Relaxed structures from a DFT study of interstitial H in amorphous In-Ga-Zn oxide (In:Ga:Zn = 4:2:3)

They can include metastable forms and reference structures, such as a clean host or a free molecule. Learned potentials proposed many of the starting structures, and made any amorphous part.

A periodic cell (Ga16HIn32O96Zn24, charge -1), relaxed in r2SCAN:
169
Lattice="12.8314 0 0 0 12.8314 0 0 0 12.8314" pbc="T T T"
Zn 7.31 9.46 0.195
In 6.797 1.684 0.327
O 5.462 10.309 0.328
O 0.754 12.355 0.27
O 4.942 2.713 0.387
O 12.395 4.536 0.361
O 2.206 9.391 0.416
O 9.582 12.601 0.434
Zn 0.612 1.479 0.561
Zn 4.076 8.966 0.587
O 8.604 2.72 0.781
O 6.305 5.66 0.808
Zn 8.376 6.167 0.827
In 1.745 4.437 1.059
O 1.98 6.562 1.051
O 2.048 2.373 1.176
O 7.847 7.944 1.226
In 3.776 1.086 1.262
O 11.815 7.179 1.45
In 10.327 1.635 1.559
Zn 5.316 4.178 1.626
Zn 11.396 9.151 1.635
In 1.684 10.973 1.623
O 5.9 0.435 1.652
O 7.713 10.661 1.768
O 9.134 5.087 2.243
O 4.684 7.922 2.23
O 3.567 11.749 2.217
In 11.347 5.09 2.273
Zn 6.402 7.076 2.311
In 5.742 11.251 2.289
Zn 3.485 6.44 2.379
In 9.386 11.656 2.372
O 11.263 12.699 2.369
O 3.585 4.537 2.482
O 0.358 9.495 2.596
O 6.521 3.151 2.717
In 0.796 7.4 2.695
O 11.216 3.072 2.829
Ga 8.314 3.386 2.795
Zn 8.146 8.95 2.929
O 0.586 5.202 2.981
O 10.043 9.663 2.988
O 8.952 1.614 3.328
O 3.926 1.483 3.377
O 1.155 11.955 3.473
Zn 5.921 1.419 3.564
O 6.184 9.634 3.741
O 7.713 7.142 3.835
Ga 12.315 12.627 3.818
O 2.613 7.385 3.946
Zn 3.521 3.256 4.003
O 10.856 6.287 3.993
Ga 9.064 5.928 4.147
In 4.404 8.585 4.237
O 5.575 12.306 4.232
In 3.389 12.4 4.272
O 8.653 11.784 4.356
O 1.673 2.822 4.468
O 8.842 4.086 4.516
Ga 0.702 4.348 4.584
In 0.651 10.093 4.648
In 10.573 2.68 4.842
O 3.003 10.187 4.8
O 0.155 7.928 4.855
O 12.297 1.159 5.047
Zn 10.011 10.133 4.973
O 11.66 11.284 4.981
Ga 8.304 0.647 5.151
O 5.371 7.036 5.226
O 6.951 1.987 5.291
In 6.811 10.899 5.345
O 11.992 4.052 5.54
Ga 1.158 1.581 5.713
O 4.309 3.534 5.815
O 2.139 0.068 5.877
O 1.64 5.217 5.95
Zn 5.106 5.289 5.897
In 11.306 7.02 5.897
In 1.796 7.25 5.97
O 8.277 9.411 6.003
O 9.831 1.122 6.059
Zn 7.78 3.603 6.09
O 9.161 6.612 6.078
In 7.195 7.477 6.168
Zn 11.227 12.654 6.447
O 11.033 9.021 6.578
Ga 3.374 10.002 6.638
O 5.228 10.31 6.574
O 7.417 12.53 6.604
Zn 5.594 2.009 6.694
O 1.033 10.236 6.719
O 6.876 5.173 6.763
O 3.398 8.168 6.854
O 9.509 3.555 7.094
O 4.501 0.584 7.306
In 2.785 4.09 7.323
O 1.115 2.445 7.352
In 12.389 3.97 7.591
Zn 9.367 5.431 7.601
Zn 9.423 9.457 7.639
Zn 1.654 12.023 7.594
O 11.385 5.864 7.721
O 0.57 7.699 7.733
Ga 12.561 9.331 7.664
O 4.348 5.554 7.833
O 10.096 11.515 7.84
O 12.565 12.687 7.915
Ga 8.416 12.218 8.101
O 6.173 7.813 8.2
O 3.203 10.917 8.208
In 5.314 11.624 8.233
Ga 4.363 7.346 8.265
O 6.486 2.678 8.447
In 9.525 2.541 8.837
O 11.634 2.455 8.804
In 6.231 4.746 8.806
O 1.243 4.777 8.789
O 7.27 10.974 8.78
Ga 3.762 1.274 8.862
O 3.575 3.069 8.9
Ga 0.331 1.348 9.118
O 2.111 0.476 9.212
O 8.348 5.115 9.22
Ga 11.523 11.724 9.234
O 8.397 0.834 9.256
In 0.095 6.457 9.289
O 9.034 8.52 9.261
O 11.875 9.883 9.278
O 3.269 7.71 9.699
O 5.161 0.412 9.825
In 6.947 9.131 9.793
Zn 3.2 9.643 9.814
Ga 6.742 1.476 9.945
O 5.085 10.279 10.13
Zn 2.183 3.611 10.277
In 8.949 6.62 10.479
O 12.575 12.746 10.48
O 11.725 5.295 10.554
O 1.709 10.449 10.641
O 0.768 2.382 10.697
O 5.391 5.051 10.735
O 10.254 11.637 10.677
O 9.91 2.806 10.865
In 10.223 9.525 10.883
H 3.487 2.322 11.108
O 7.106 7.449 11.135
O 0.661 7.475 11.18
In 1.796 12.418 11.155
O 7.049 2.785 11.27
In 11.872 3.327 11.346
Zn 4.435 3.555 11.518
O 8.166 10.076 11.452
In 2.63 6.817 11.628
O 10.394 7.627 11.569
In 5.205 11.76 11.614
Zn 8.548 11.999 11.648
O 6.927 0.159 11.657
Ga 8.617 3.557 11.874
O 2.563 4.744 11.855
Ga 5.85 6.378 11.936
Zn 0.712 9.412 11.893
O 9.026 5.282 12.128
In 11.958 6.475 12.302
O 4.428 7.442 12.301
O 3.515 12.751 12.302
In 11.528 12.242 12.364
O 11.726 10.024 12.637
O 11.683 1.631 12.787

A periodic cell (Ga16HIn32O96Zn24, charge -1), relaxed in HSE06:
169
Lattice="12.8314 0 0 0 12.8314 0 0 0 12.8314" pbc="T T T"
Zn 7.303 9.459 0.198
In 6.803 1.678 0.311
O 5.454 10.316 0.333
O 0.754 12.34 0.278
O 4.962 2.709 0.378
O 12.393 4.546 0.374
O 2.202 9.405 0.433
O 9.61 12.584 0.442
Zn 0.611 1.449 0.602
Zn 4.072 8.962 0.587
O 8.608 2.704 0.755
O 6.293 5.673 0.81
Zn 8.354 6.141 0.847
In 1.749 4.438 1.053
O 1.957 6.55 1.058
O 2.051 2.381 1.159
O 7.848 7.939 1.23
In 3.785 1.099 1.251
O 11.812 7.167 1.446
O 5.897 0.44 1.638
In 10.318 1.626 1.554
Zn 5.325 4.171 1.624
Zn 11.405 9.143 1.639
In 1.685 10.967 1.638
O 7.71 10.672 1.769
O 4.676 7.919 2.24
O 3.561 11.752 2.219
O 9.141 5.069 2.25
In 11.347 5.089 2.282
Zn 6.399 7.088 2.313
In 5.745 11.261 2.284
Zn 3.461 6.447 2.377
In 9.384 11.652 2.373
O 11.246 12.707 2.395
O 3.59 4.542 2.468
O 0.364 9.47 2.611
O 6.534 3.16 2.72
In 0.787 7.385 2.706
O 11.209 3.07 2.809
Ga 8.323 3.38 2.805
Zn 8.147 8.949 2.922
O 0.573 5.205 2.991
O 10.039 9.672 2.982
O 8.953 1.618 3.308
O 3.928 1.48 3.36
O 1.139 11.922 3.475
Zn 5.925 1.422 3.552
O 6.171 9.646 3.739
O 7.719 7.13 3.836
Ga 12.308 12.605 3.828
Zn 3.513 3.253 3.988
O 10.853 6.271 4.007
O 2.602 7.392 3.953
Ga 9.063 5.916 4.164
In 4.401 8.584 4.228
O 5.572 12.304 4.22
O 8.644 11.793 4.342
In 3.401 12.394 4.256
O 1.665 2.827 4.441
O 8.863 4.073 4.526
Ga 0.705 4.352 4.59
In 0.647 10.077 4.65
In 10.596 2.667 4.807
O 3.017 10.179 4.802
O 0.15 7.916 4.874
O 12.317 1.143 5.043
Zn 10.001 10.141 4.968
O 11.658 11.272 4.992
Ga 8.308 0.647 5.154
O 5.375 7.064 5.238
O 6.951 1.977 5.295
In 6.803 10.903 5.34
O 12.001 4.019 5.54
Ga 1.175 1.585 5.692
O 4.296 3.549 5.805
O 2.162 0.075 5.851
O 1.651 5.225 5.941
Zn 5.11 5.304 5.906
In 11.296 7.013 5.901
O 9.848 1.138 6.024
In 1.79 7.253 5.979
O 8.269 9.413 6.001
Zn 7.794 3.594 6.101
O 9.157 6.609 6.086
In 7.199 7.476 6.169
Zn 11.238 12.664 6.455
O 11.03 9.003 6.583
Ga 3.395 9.998 6.631
O 5.234 10.345 6.584
O 7.44 12.518 6.59
Zn 5.571 2.023 6.691
O 1.022 10.228 6.706
O 6.874 5.173 6.753
O 3.385 8.169 6.863
O 9.475 3.551 7.152
O 4.498 0.597 7.345
O 1.148 2.457 7.318
In 2.788 4.092 7.314
In 12.411 3.95 7.579
Zn 9.374 5.428 7.624
Zn 9.426 9.453 7.636
Zn 1.665 12.027 7.571
O 11.401 5.84 7.703
O 0.569 7.696 7.749
Ga 12.56 9.322 7.657
O 4.354 5.559 7.835
O 10.094 11.532 7.849
O 12.579 12.668 7.926
Ga 8.407 12.212 8.103
O 6.168 7.841 8.194
O 3.197 10.911 8.195
In 5.292 11.639 8.248
Ga 4.369 7.35 8.26
O 6.449 2.699 8.446
O 11.653 2.406 8.732
In 9.58 2.486 8.838
O 1.236 4.784 8.763
In 6.238 4.761 8.799
O 7.244 10.999 8.79
Ga 3.762 1.294 8.898
O 3.552 3.084 8.899
Ga 0.332 1.325 9.137
O 2.114 0.479 9.234
O 8.386 0.845 9.236
O 8.305 5.216 9.219
Ga 11.529 11.712 9.237
In 0.083 6.442 9.281
O 9.013 8.551 9.272
O 11.867 9.878 9.265
O 3.295 7.712 9.707
O 5.169 0.428 9.841
In 6.935 9.157 9.787
Zn 3.201 9.645 9.809
Ga 6.738 1.498 9.92
O 5.079 10.306 10.14
Zn 2.157 3.622 10.26
In 8.894 6.666 10.51
O 12.585 12.732 10.49
O 11.774 5.284 10.576
O 0.738 2.399 10.68
O 5.407 5.054 10.735
O 1.718 10.446 10.655
O 10.267 11.632 10.682
O 9.944 2.848 10.844
In 10.22 9.528 10.88
H 3.498 2.303 11.09
O 0.67 7.463 11.179
O 7.064 7.496 11.154
In 1.804 12.402 11.163
O 7.074 2.769 11.257
In 11.888 3.34 11.397
Zn 4.436 3.557 11.512
O 10.414 7.621 11.525
O 8.176 10.071 11.459
In 2.627 6.801 11.605
In 5.21 11.772 11.625
O 6.931 0.145 11.675
Zn 8.553 11.986 11.673
O 2.557 4.743 11.848
Ga 8.628 3.556 11.858
Ga 5.834 6.384 11.938
Zn 0.721 9.402 11.901
O 8.984 5.29 12.117
In 11.964 6.482 12.299
O 4.395 7.416 12.322
O 3.515 12.75 12.305
In 11.537 12.231 12.362
O 11.726 10.022 12.636
O 11.688 1.626 12.803

A periodic cell (Ga16HIn32O96Zn24, charge +1), relaxed in r2SCAN:
169
Lattice="12.8314 0 0 0 12.8314 0 0 0 12.8314" pbc="T T T"
O 11.696 1.512 0.057
O 4.833 2.717 0.054
Zn 7.31 9.459 0.182
O 5.458 10.262 0.275
O 0.694 12.201 0.27
In 6.785 1.773 0.354
O 2.218 9.282 0.387
O 9.584 12.516 0.446
O 12.358 4.423 0.466
Zn 4.108 8.91 0.549
Zn 0.601 1.255 0.741
O 8.69 2.709 0.709
O 6.382 5.566 0.764
Zn 8.428 6.164 0.804
O 5.699 0.209 1.096
In 1.7 4.375 1.116
O 1.953 6.481 1.052
In 3.725 1.077 1.161
O 1.995 2.323 1.159
O 7.849 7.92 1.185
Zn 5.23 4.117 1.439
O 11.749 7.104 1.386
In 10.295 1.537 1.618
Zn 11.345 9.074 1.627
In 1.678 10.861 1.612
O 7.685 10.634 1.768
O 9.105 5.041 2.203
O 4.687 7.861 2.207
In 5.708 11.219 2.23
O 3.533 11.695 2.169
In 11.322 5.018 2.32
Zn 6.399 7.019 2.252
O 6.519 2.919 2.355
Zn 3.469 6.394 2.382
In 9.384 11.592 2.378
O 11.259 12.667 2.434
O 3.616 4.477 2.462
O 0.322 9.434 2.566
Ga 8.309 3.322 2.731
In 0.764 7.348 2.687
O 11.058 3.016 2.925
Zn 8.094 8.927 2.925
O 0.574 5.166 3.004
O 10.017 9.599 2.982
O 8.733 1.472 3.203
O 3.956 1.482 3.276
O 1.151 11.927 3.447
Zn 5.899 1.445 3.602
O 6.136 9.635 3.735
O 7.659 7.108 3.799
O 2.587 7.358 3.924
Ga 12.338 12.647 3.87
Zn 3.538 3.219 4.038
O 10.817 6.241 3.987
Ga 9.017 5.904 4.114
O 5.607 12.347 4.093
In 4.372 8.562 4.196
In 3.357 12.372 4.193
O 1.686 2.796 4.42
O 8.755 4.044 4.446
O 8.667 11.717 4.36
Ga 0.801 4.366 4.628
In 0.639 10.063 4.618
O 0.14 7.885 4.844
O 3.002 10.168 4.783
Ga 8.298 0.641 5.035
In 10.603 2.767 4.987
Zn 10.014 10.139 4.954
O 11.68 11.28 4.99
O 12.35 1.181 5.115
O 6.896 2.013 5.248
O 5.317 7.041 5.254
In 6.776 10.913 5.322
O 12.068 4.134 5.58
Ga 1.23 1.604 5.74
O 2.201 0.077 5.854
O 4.297 3.511 5.901
O 1.81 5.19 5.948
Zn 5.041 5.298 5.896
In 11.278 7.021 5.885
O 9.82 1.107 5.951
Zn 7.73 3.602 6.039
O 9.133 6.606 6.027
In 1.779 7.229 5.992
O 8.204 9.402 5.998
In 7.164 7.497 6.136
Zn 11.226 12.669 6.431
O 10.986 9.038 6.521
O 7.382 12.588 6.521
Ga 3.362 10 6.636
O 5.192 10.416 6.582
Zn 5.615 1.975 6.723
O 6.863 5.191 6.697
O 1.043 10.234 6.681
O 3.364 8.166 6.897
O 9.492 3.537 6.993
O 4.446 0.676 7.431
O 1.278 2.515 7.374
In 2.86 4.073 7.502
Zn 9.349 5.412 7.518
In 12.486 4.052 7.618
Ga 12.531 9.365 7.593
Zn 9.386 9.506 7.592
Zn 1.664 12.023 7.564
O 0.462 7.698 7.692
O 11.309 5.863 7.768
O 10.059 11.555 7.798
O 4.376 5.537 7.917
O 12.572 12.685 7.899
Ga 8.38 12.281 8.021
O 6.157 7.808 8.223
O 3.177 10.896 8.229
Ga 4.343 7.368 8.298
In 5.238 11.668 8.3
O 6.382 2.722 8.497
O 11.689 2.444 8.659
In 6.293 4.818 8.715
O 1.259 5.002 8.685
In 9.61 2.597 8.795
O 7.229 11.098 8.803
Ga 3.712 1.326 8.998
O 8.41 0.941 9.129
Ga 0.328 1.322 9.123
O 2.085 0.452 9.205
O 8.399 5.051 9.181
O 8.936 8.575 9.202
O 11.837 9.907 9.202
Ga 11.483 11.741 9.195
In 12.69 6.62 9.341
O 3.473 3.099 9.438
O 3.335 7.734 9.783
In 6.909 9.21 9.788
O 5.133 0.51 9.941
Ga 6.777 1.481 9.912
Zn 3.223 9.673 9.876
O 5.085 10.395 10.207
Zn 1.634 3.985 10.281
In 8.928 6.663 10.341
O 12.522 12.751 10.476
O 12.178 5.027 10.633
O 1.634 10.374 10.624
O 10.234 11.606 10.644
O 0.791 2.331 10.694
O 9.986 2.788 10.839
O 5.633 4.898 10.769
O 10.804 7.446 10.848
In 10.253 9.474 10.791
H 6.539 3.817 11.092
O 7.124 7.433 11.097
In 1.716 12.336 11.117
O 7.177 3.001 11.235
O 0.664 7.431 11.225
Zn 4.156 3.639 11.3
O 8.209 10.041 11.448
In 11.915 3.142 11.525
O 7.072 0.358 11.55
Zn 8.547 11.982 11.622
In 2.6 6.839 11.685
In 5.247 11.922 11.744
O 2.557 4.701 11.839
Ga 8.833 3.641 11.918
Ga 5.909 6.347 11.934
Zn 0.67 9.338 11.897
O 9.254 5.396 12.085
O 3.403 12.822 12.192
In 11.937 6.335 12.282
In 11.487 12.145 12.35
O 4.444 7.295 12.356
O 11.636 9.891 12.582

A periodic cell (Ga16HIn32O96Zn24, charge +1), relaxed in HSE06:
169
Lattice="12.8314 0 0 0 12.8314 0 0 0 12.8314" pbc="T T T"
O 11.683 1.563 0.017
O 4.858 2.703 0.074
Zn 7.301 9.464 0.181
O 5.443 10.325 0.277
O 0.737 12.258 0.27
In 6.78 1.77 0.374
O 12.377 4.488 0.425
O 2.203 9.335 0.395
Zn 4.093 8.941 0.538
O 9.604 12.534 0.45
Zn 0.611 1.345 0.636
O 8.678 2.673 0.674
O 6.326 5.615 0.775
Zn 8.383 6.141 0.825
O 1.949 6.488 1.033
O 2.038 2.35 1.104
In 1.715 4.391 1.11
In 3.747 1.065 1.193
O 7.835 7.924 1.194
O 11.787 7.125 1.423
O 5.793 0.379 1.464
Zn 5.245 4.122 1.459
In 10.31 1.556 1.593
Zn 11.373 9.101 1.637
In 1.667 10.889 1.628
O 7.683 10.656 1.758
O 9.123 5.032 2.212
O 4.671 7.891 2.202
In 5.715 11.229 2.248
O 3.529 11.722 2.166
In 11.335 5.041 2.306
Zn 6.389 7.052 2.271
O 6.547 2.99 2.385
O 3.613 4.497 2.449
Zn 3.462 6.413 2.362
In 9.374 11.61 2.374
O 11.244 12.676 2.432
O 0.346 9.43 2.591
In 0.774 7.352 2.694
Ga 8.32 3.337 2.753
O 11.119 3.032 2.863
Zn 8.11 8.932 2.911
O 0.58 5.175 2.995
O 10.014 9.63 2.976
O 8.819 1.529 3.223
O 3.931 1.472 3.303
Zn 5.909 1.37 3.489
O 1.137 11.898 3.462
O 6.148 9.628 3.726
O 7.686 7.097 3.806
O 2.591 7.352 3.925
Ga 12.324 12.617 3.86
Zn 3.53 3.219 4.013
O 10.831 6.23 3.994
Ga 9.037 5.893 4.135
In 4.379 8.563 4.19
O 5.558 12.293 4.151
In 3.365 12.364 4.201
O 8.634 11.748 4.339
O 1.674 2.806 4.388
O 8.81 4.038 4.466
Ga 0.78 4.361 4.614
In 0.629 10.054 4.633
O 3.003 10.148 4.781
In 10.616 2.709 4.889
O 0.147 7.881 4.859
Zn 9.996 10.138 4.954
O 11.661 11.266 4.993
Ga 8.293 0.645 5.064
O 12.354 1.15 5.096
O 6.901 1.988 5.216
O 5.335 7.057 5.242
In 6.778 10.901 5.32
O 12.055 4.051 5.548
Ga 1.237 1.602 5.697
O 2.19 0.07 5.837
O 4.282 3.526 5.876
Zn 5.064 5.302 5.884
In 11.283 7.011 5.876
O 9.83 1.12 5.956
Zn 7.767 3.575 6.045
O 1.743 5.194 5.97
O 9.147 6.591 6.047
In 1.785 7.227 5.977
O 8.224 9.4 5.994
In 7.185 7.478 6.121
Zn 11.232 12.662 6.441
O 11.006 9.003 6.546
O 7.396 12.563 6.535
Ga 3.371 9.982 6.62
O 5.201 10.385 6.574
Zn 5.594 1.983 6.674
O 6.864 5.168 6.667
O 1.02 10.22 6.683
O 3.365 8.152 6.885
O 9.474 3.526 7.068
O 1.321 2.526 7.311
O 4.44 0.673 7.404
In 2.868 4.063 7.458
Zn 1.647 12.02 7.546
In 12.503 3.981 7.565
Zn 9.409 5.405 7.563
Ga 12.539 9.332 7.622
Zn 9.409 9.466 7.605
O 11.398 5.83 7.708
O 0.534 7.7 7.728
O 10.056 11.549 7.818
O 4.379 5.517 7.905
O 12.566 12.658 7.93
Ga 8.37 12.243 8.042
O 6.155 7.799 8.202
O 3.171 10.902 8.19
In 5.231 11.66 8.248
Ga 4.35 7.346 8.278
O 6.367 2.722 8.475
O 11.724 2.401 8.649
In 6.315 4.821 8.691
O 1.263 4.888 8.719
In 9.653 2.487 8.774
O 7.194 11.081 8.793
Ga 3.712 1.307 8.969
O 2.082 0.466 9.247
O 8.386 0.902 9.161
Ga 0.297 1.259 9.205
O 8.355 5.193 9.17
O 8.947 8.59 9.239
O 11.822 9.873 9.223
Ga 11.485 11.698 9.213
In 0.003 6.513 9.289
O 3.506 3.074 9.435
O 3.307 7.695 9.745
In 6.902 9.199 9.76
Zn 3.198 9.635 9.812
O 5.142 0.47 9.885
Ga 6.748 1.482 9.889
O 5.06 10.35 10.149
Zn 1.775 3.835 10.261
In 8.879 6.695 10.431
O 12.555 12.7 10.496
O 11.959 5.159 10.605
O 1.665 10.378 10.624
O 0.73 2.338 10.738
O 10.24 11.633 10.666
O 9.991 2.808 10.797
O 5.659 4.913 10.764
In 10.19 9.528 10.848
H 6.548 3.794 11.057
O 7.067 7.496 11.12
O 7.148 2.961 11.191
O 0.651 7.432 11.19
In 1.769 12.312 11.152
Zn 4.214 3.664 11.333
O 10.546 7.57 11.256
O 8.149 10.102 11.44
In 11.889 3.256 11.503
O 6.982 0.329 11.612
In 5.239 11.848 11.629
In 2.586 6.826 11.666
Zn 8.537 12.02 11.663
O 2.575 4.702 11.817
Ga 8.8 3.59 11.884
Ga 5.88 6.373 11.933
Zn 0.67 9.361 11.893
O 9.097 5.34 12.085
O 3.485 12.818 12.202
In 11.934 6.419 12.293
O 4.407 7.33 12.327
In 11.511 12.173 12.366
O 11.677 9.97 12.62

A periodic cell (Ga16HIn32O96Zn24, charge +1), relaxed in r2SCAN:
169
Lattice="12.8314 0 0 0 12.8314 0 0 0 12.8314" pbc="T T T"
O 4.726 2.635 0.129
H 2.833 2.675 0.186
Zn 7.322 9.42 0.175
O 0.801 12.367 0.227
In 6.745 1.749 0.343
O 5.471 10.298 0.322
O 12.389 4.524 0.388
O 2.195 9.452 0.38
O 9.601 12.569 0.467
Zn 4.052 8.985 0.602
O 8.636 2.697 0.72
O 2.15 2.408 0.841
O 6.251 5.615 0.775
Zn 8.345 6.128 0.812
In 1.643 4.533 1.145
O 1.978 6.606 1.063
O 7.821 7.9 1.223
In 3.812 0.828 1.266
Zn 5.193 4.104 1.458
O 11.808 7.156 1.473
O 5.883 0.358 1.567
In 10.351 1.61 1.562
In 1.615 10.96 1.643
Zn 11.376 9.128 1.66
O 7.733 10.604 1.778
O 9.103 5.057 2.223
O 4.662 7.914 2.238
O 3.554 11.672 2.204
In 11.311 5.072 2.294
Zn 6.376 7.052 2.305
In 5.773 11.177 2.297
O 6.494 3.001 2.423
O 3.535 4.481 2.443
Zn 3.495 6.412 2.395
In 9.388 11.636 2.396
O 11.272 12.683 2.397
O 0.342 9.48 2.621
Ga 8.287 3.34 2.724
In 0.783 7.398 2.74
O 11.185 3.058 2.852
Zn 8.159 8.905 2.928
O 0.577 5.189 3.008
O 10.042 9.636 3.016
O 3.889 1.449 3.303
O 8.897 1.57 3.286
Zn 5.901 1.37 3.519
O 1.158 11.951 3.488
O 7.689 7.114 3.835
O 6.165 9.605 3.771
Ga 12.324 12.646 3.848
Zn 3.519 3.209 4.023
O 10.831 6.246 3.999
O 2.608 7.313 3.969
Ga 9.034 5.891 4.141
O 5.555 12.29 4.2
In 4.38 8.557 4.258
In 3.372 12.34 4.271
O 1.654 2.791 4.387
O 8.633 11.759 4.369
O 8.777 4.043 4.464
Ga 0.735 4.339 4.622
In 0.628 10.082 4.673
O 2.971 10.151 4.809
In 10.562 2.686 4.86
O 0.163 7.899 4.879
Zn 10.003 10.133 4.987
O 11.658 11.289 4.997
Ga 8.283 0.645 5.109
O 12.319 1.158 5.111
O 6.903 1.99 5.226
O 5.344 7.002 5.238
In 6.791 10.883 5.362
O 12.012 4.026 5.552
Ga 1.207 1.595 5.712
O 2.158 0.064 5.881
O 4.266 3.488 5.869
Zn 5.07 5.255 5.894
In 11.289 7.02 5.885
O 9.806 1.113 6.04
O 1.648 5.151 6.041
In 1.797 7.192 6.003
O 8.253 9.393 6.02
Zn 7.768 3.587 6.067
O 9.161 6.583 6.069
In 7.189 7.45 6.146
Zn 11.222 12.654 6.455
O 11.033 9.018 6.574
O 5.173 10.353 6.575
O 7.365 12.564 6.582
Zn 5.624 1.967 6.701
O 6.867 5.159 6.712
Ga 3.324 9.986 6.663
O 1.031 10.244 6.738
O 3.391 8.147 6.879
O 9.521 3.54 7.052
O 4.428 0.667 7.386
O 1.278 2.491 7.354
In 2.856 4.027 7.489
In 12.482 3.973 7.575
Zn 9.425 5.414 7.591
Zn 9.423 9.454 7.635
Zn 1.638 12.041 7.594
O 11.423 5.842 7.714
Ga 12.557 9.33 7.674
O 4.352 5.487 7.85
O 0.579 7.709 7.756
O 10.07 11.531 7.837
O 12.553 12.706 7.955
Ga 8.378 12.222 8.069
O 6.169 7.752 8.211
O 3.172 10.925 8.234
In 5.261 11.647 8.24
Ga 4.36 7.297 8.274
O 6.417 2.702 8.461
In 9.599 2.479 8.76
O 1.261 4.81 8.834
In 6.324 4.804 8.762
O 7.221 11.003 8.768
O 11.741 2.492 8.874
Ga 3.75 1.284 8.982
O 8.386 0.854 9.207
O 8.392 5.153 9.195
Ga 11.49 11.712 9.239
O 2.095 0.482 9.293
Ga 0.317 1.272 9.261
In 0.049 6.493 9.301
O 9.005 8.543 9.261
O 11.822 9.875 9.269
O 3.566 3.051 9.467
O 3.265 7.637 9.706
In 6.93 9.147 9.769
Zn 3.22 9.571 9.796
O 5.173 0.422 9.871
Ga 6.761 1.497 9.95
O 5.063 10.273 10.132
Zn 1.911 3.798 10.368
In 8.933 6.654 10.475
O 1.621 10.258 10.536
O 12.602 12.696 10.517
O 5.428 5.199 10.635
O 11.747 5.275 10.575
O 10.263 11.658 10.701
O 9.831 2.796 10.793
O 0.751 2.362 10.897
In 10.188 9.546 10.881
In 1.829 12.162 11.122
O 0.67 7.404 11.211
O 7.127 7.52 11.18
O 6.959 2.857 11.268
Zn 4.537 3.657 11.304
In 11.741 3.339 11.365
O 8.144 10.12 11.446
O 10.425 7.637 11.518
In 2.647 6.791 11.641
In 5.29 11.755 11.61
O 6.966 0.228 11.655
Zn 8.562 12.03 11.684
Ga 8.574 3.567 11.838
O 2.652 4.675 11.926
Ga 5.859 6.439 11.934
Zn 0.672 9.33 11.917
O 9.04 5.282 12.104
O 3.527 12.745 12.2
In 11.926 6.469 12.324
O 4.417 7.466 12.314
In 11.533 12.209 12.419
O 11.729 10.006 12.669
Zn 0.717 1.502 12.786
O 11.654 1.637 12.757
